Relaxed structures: Ta(110) on CaZrO3(001) (orthorhombic perovskite structure)

The metal film is strained to fit the substrate, and the learned potential PET-MAD placed it. DFT then relaxed the substrate's upper half and the film's two nearest planes, with the rest of the film rigid.

The substrate's slab alone (8 Ca, 24 O and 8 Zr atoms), relaxed in r2SCAN+rVV10:
40
Lattice="5.7553 0 0 0 7.9908 0 0 0 30.2469" pbc="T T F"
O 4.909 0.064 5.5
O 4.909 3.932 5.5
O 2.657 5.993 5.687
Ca 0.3 5.993 6.01
Ca 0.242 1.998 6.229
O 2.628 1.997 6.313
Zr 3.162 4.067 6.335
Zr 3.163 7.918 6.335
O 1.221 4.354 7.431
O 1.222 7.632 7.431
O 3.927 4.357 8.133
O 3.927 7.628 8.133
O 5.479 1.998 8.465
Zr 0.063 0.003 9.065
Zr 0.062 3.992 9.065
Ca 2.573 5.993 9.084
Ca 3.201 1.997 9.221
O 0.223 5.993 9.667
O 1.729 0.461 10.206
O 1.729 3.535 10.206
O 4.596 0.498 10.775
O 4.596 3.496 10.774
O 3.119 5.993 11.332
Ca 0.329 1.998 11.775
Zr 2.949 0.008 11.929
Zr 2.949 3.987 11.929
Ca 5.46 5.993 11.925
O 2.605 1.998 12.541
O 1.059 4.358 12.864
O 1.059 7.627 12.864
O 4.114 4.352 13.559
O 4.114 7.634 13.559
O 5.518 1.998 14.689
Zr 0.298 4.066 14.662
Zr 0.298 7.919 14.662
Ca 3.132 1.997 14.77
Ca 3.19 5.993 14.979
O 5.546 5.993 15.306
O 2.046 0.061 15.495
O 2.046 3.934 15.495

The strained film alone (24 Ta atoms), relaxed in r2SCAN+rVV10:
24
Lattice="5.7553 0 0 0 7.9908 0 0 0 30.2469" pbc="T T F"
Ta 2.704 0.828 17.855
Ta 5.582 0.828 17.855
Ta 1.745 3.491 17.855
Ta 4.623 3.491 17.855
Ta 0.786 6.155 17.855
Ta 3.664 6.155 17.855
Ta 0.786 2.158 20.094
Ta 3.664 2.158 20.094
Ta 2.705 4.822 20.094
Ta 5.582 4.822 20.094
Ta 1.746 7.485 20.094
Ta 4.623 7.485 20.094
Ta 2.707 0.824 22.403
Ta 5.584 0.824 22.403
Ta 1.747 3.488 22.403
Ta 4.625 3.488 22.403
Ta 0.788 6.151 22.403
Ta 3.666 6.151 22.403
Ta 0.788 2.156 24.733
Ta 3.666 2.156 24.733
Ta 2.707 4.819 24.733
Ta 5.584 4.819 24.733
Ta 1.747 7.483 24.733
Ta 4.625 7.483 24.733
